Relaxed structures: P-3m1 Sc2C(01-11) on F-43m ZnS(110)

5 cells of Sc2C(01-11) on 5 of ZnS(110), with [1-213] along [1-1-2]; the film is strained by +0.5% and −3.6% in the plane and +0.9% along its normal. The learned potential PET-MAD placed the film on the substrate, for up to three pairs of terminations. DFT then relaxed up to 6 Å on each side of the interface, with the rest of the substrate held and the rest of the film rigid, and the same atoms of each slab alone.

The interface (25 C, 50 S, 50 Sc and 50 Zn atoms), relaxed in r2SCAN+rVV10:
175
Lattice="3.7975 5.3705 0 -11.3925 10.7409 0 0 0 43.2" pbc="T T F"
S -3.799 4.121 6.744
S -0.002 4.121 6.744
S -7.597 9.491 6.744
S -3.799 9.491 6.744
S -7.597 14.861 6.744
Zn -1.902 3.067 7.309
Zn 1.896 3.067 7.309
Zn -5.699 8.438 7.309
Zn -1.902 8.438 7.309
Zn -5.699 13.809 7.309
Zn -3.796 5.366 8.684
Zn 0.002 5.366 8.684
Zn -7.593 10.737 8.684
Zn -3.796 10.737 8.684
Zn -7.593 16.107 8.684
S -5.695 6.714 8.785
S -1.898 6.714 8.785
S 1.9 6.714 8.785
S -9.493 12.084 8.785
S -5.695 12.084 8.785
S -3.796 4.047 10.642
S 0.001 4.047 10.642
S -7.594 9.418 10.642
S -3.796 9.418 10.642
S -7.594 14.788 10.642
Zn -1.898 2.696 10.691
Zn 1.9 2.696 10.691
Zn -5.695 8.066 10.691
Zn -1.898 8.066 10.691
Zn -5.695 13.437 10.691
Zn 0 0 12.562
Zn -3.797 5.37 12.562
Zn 0 5.37 12.562
S -5.696 6.713 12.562
S -1.899 6.713 12.562
S 1.899 6.713 12.562
Zn -7.595 10.741 12.562
Zn -3.797 10.741 12.562
S -9.494 12.084 12.562
S -5.696 12.084 12.562
Zn -1.899 2.685 14.461
Zn 1.899 2.685 14.461
S -3.797 4.028 14.461
S 0 4.028 14.461
Zn -5.696 8.056 14.461
Zn -1.899 8.056 14.461
S -7.595 9.398 14.461
S -3.797 9.398 14.461
Zn -5.696 13.426 14.461
S -7.595 14.769 14.461
Zn 0 0 16.36
Zn -3.797 5.37 16.36
Zn 0 5.37 16.36
S -5.696 6.713 16.36
S -1.899 6.713 16.36
S 1.899 6.713 16.36
Zn -7.595 10.741 16.36
Zn -3.797 10.741 16.36
S -9.494 12.084 16.36
S -5.696 12.084 16.36
Zn -1.899 2.685 18.258
Zn 1.899 2.685 18.258
S -3.797 4.028 18.258
S 0 4.028 18.258
Zn -5.696 8.056 18.258
Zn -1.899 8.056 18.258
S -7.595 9.398 18.258
S -3.797 9.398 18.258
Zn -5.696 13.426 18.258
S -7.595 14.769 18.258
S -9.541 11.979 20.038
S 1.799 6.625 20.108
Zn -7.518 10.827 20.118
S -5.597 12.15 20.145
Zn -3.789 5.345 20.189
Zn -0.078 5.264 20.216
Zn 3.718 5.331 20.163
S -1.908 6.708 20.199
S -5.624 6.776 20.208
Zn -3.724 10.792 20.152
Zn -5.524 13.728 21.874
S -7.703 14.567 21.903
S -0.145 3.764 22.03
Zn -5.593 8.259 22.003
Zn -9.567 13.206 21.979
Zn -2.044 2.401 22.091
S -3.796 4.01 22.142
Zn -1.914 8.044 22.088
S -7.395 9.664 22.104
S -3.662 9.58 22.16
S -9.657 11.531 23.579
S 1.624 6.17 23.835
S -5.439 12.606 23.846
Zn -7.279 11.233 24.045
Zn -0.616 4.659 24.095
Zn -4.104 5.221 24.11
S -1.884 6.723 24.071
S -5.557 7.19 24.083
Zn -3.715 10.964 24.089
Zn -7.856 15.182 24.149
Sc -0.129 1.697 25.229
Sc 0.589 7.882 25.421
Sc -2.556 8.587 25.747
C -1.119 3.605 25.763
C -4.355 4.313 25.915
Sc -5.813 9.352 25.964
Sc -9.169 10.706 26.035
C -3.792 10.36 26.051
C -7.025 11.188 26.163
Sc -2.311 5.361 26.434
Sc -5.557 6.135 26.439
Sc -4.848 12.341 26.383
C -9.818 12.835 26.414
Sc -7.737 13.414 26.407
Sc 0.989 4.251 26.495
Sc -1.316 2.977 28.082
Sc -0.614 9.266 28.236
Sc -3.767 10.214 28.358
Sc -6.879 11.301 28.435
Sc -9.87 12.588 28.524
C -2.415 4.87 28.599
C 0.634 3.934 28.668
C -5.525 5.792 28.664
C -4.818 12.171 28.66
C -7.791 13.375 28.704
Sc -6.57 7.782 28.929
Sc -5.755 14.22 28.936
Sc 2.708 4.711 29.032
Sc -0.411 5.853 28.984
Sc -3.518 6.821 28.953
Sc 0.478 3.52 30.938
Sc -2.56 4.594 30.938
Sc -5.598 5.668 30.938
Sc -4.838 12.113 30.938
Sc -7.877 13.187 30.938
C 2.524 4.438 31.239
C -0.514 5.512 31.239
C -3.552 6.586 31.239
C -6.59 7.66 31.239
C -5.831 14.105 31.239
Sc 1.53 6.428 31.543
Sc -1.508 7.502 31.543
Sc -4.546 8.576 31.543
Sc -7.584 9.65 31.543
Sc -10.622 10.724 31.543
Sc 2.442 4.281 33.538
Sc -0.596 5.355 33.538
Sc -3.634 6.429 33.538
Sc -6.672 7.503 33.538
Sc -5.913 13.948 33.538
C 1.433 6.279 33.792
C -1.605 7.353 33.792
C -4.643 8.428 33.792
C -7.681 9.502 33.792
C -10.719 10.576 33.792
Sc -0.33 1.856 33.981
Sc 0.43 8.3 33.981
Sc -2.608 9.374 33.981
Sc -5.646 10.449 33.981
Sc -8.684 11.523 33.981
Sc 1.404 6.225 36.055
Sc -1.634 7.3 36.055
Sc -4.672 8.373 36.055
Sc -7.71 9.448 36.055
Sc -10.748 10.522 36.055
C -0.354 1.784 36.222
C 0.405 8.229 36.222
C -2.633 9.303 36.222
C -5.671 10.377 36.222
C -8.709 11.451 36.222
Sc 1.637 2.575 36.53
Sc -1.401 3.649 36.53
Sc -4.439 4.723 36.53
Sc -3.679 11.168 36.53
Sc -6.717 12.242 36.53

The strained slab of P-3m1 Sc2C(01-11) alone (25 C and 50 Sc atoms), relaxed in r2SCAN+rVV10:
75
Lattice="3.7975 5.3705 0 -11.3925 10.7409 0 0 0 24" pbc="T T F"
Sc -0.374 0.974 6.724
Sc 0.386 7.419 6.723
Sc -2.652 8.493 6.724
Sc -5.69 9.567 6.723
Sc -8.728 10.641 6.723
C -1.415 2.859 6.994
C -0.655 9.304 6.994
C -3.693 10.378 6.994
C -6.731 11.452 6.994
C -9.769 12.526 6.994
Sc 0.623 3.803 7.149
Sc -2.415 4.877 7.149
Sc -5.453 5.951 7.149
Sc -4.693 12.396 7.149
Sc -7.731 13.47 7.149
Sc -1.458 2.801 9.226
Sc -0.698 9.245 9.226
Sc -3.736 10.319 9.226
Sc -6.774 11.393 9.226
Sc -9.812 12.467 9.226
C 0.574 3.727 9.421
C -2.464 4.801 9.421
C -5.502 5.875 9.421
C -4.743 12.32 9.421
C -7.781 13.394 9.421
Sc 2.608 4.652 9.691
Sc -0.43 5.726 9.691
Sc -3.468 6.801 9.691
Sc -6.506 7.875 9.691
Sc -5.747 14.319 9.691
Sc 0.503 3.571 11.694
Sc -2.535 4.645 11.694
Sc -5.573 5.719 11.694
Sc -4.813 12.164 11.694
Sc -7.851 13.238 11.694
C 2.549 4.489 11.995
C -0.489 5.563 11.995
C -3.527 6.637 11.995
C -6.565 7.711 11.995
C -5.805 14.156 11.995
Sc 1.555 6.479 12.299
Sc -1.483 7.553 12.299
Sc -4.521 8.627 12.299
Sc -7.559 9.701 12.299
Sc -10.597 10.775 12.299
Sc 2.467 4.332 14.295
Sc -0.571 5.406 14.295
Sc -3.609 6.48 14.295
Sc -6.647 7.554 14.295
Sc -5.888 13.999 14.295
C 1.458 6.33 14.548
C -1.58 7.404 14.548
C -4.618 8.478 14.548
C -7.656 9.553 14.548
C -10.694 10.627 14.548
Sc -0.305 1.907 14.737
Sc 0.455 8.351 14.737
Sc -2.583 9.425 14.737
Sc -5.621 10.499 14.737
Sc -8.659 11.574 14.737
Sc 1.429 6.276 16.811
Sc -1.609 7.35 16.811
Sc -4.647 8.424 16.811
Sc -7.685 9.498 16.811
Sc -10.723 10.573 16.811
C -0.329 1.835 16.978
C 0.43 8.28 16.978
C -2.608 9.354 16.978
C -5.646 10.428 16.978
C -8.684 11.502 16.978
Sc 1.663 2.626 17.286
Sc -1.375 3.7 17.286
Sc -4.413 4.774 17.286
Sc -3.654 11.219 17.286
Sc -6.692 12.293 17.286
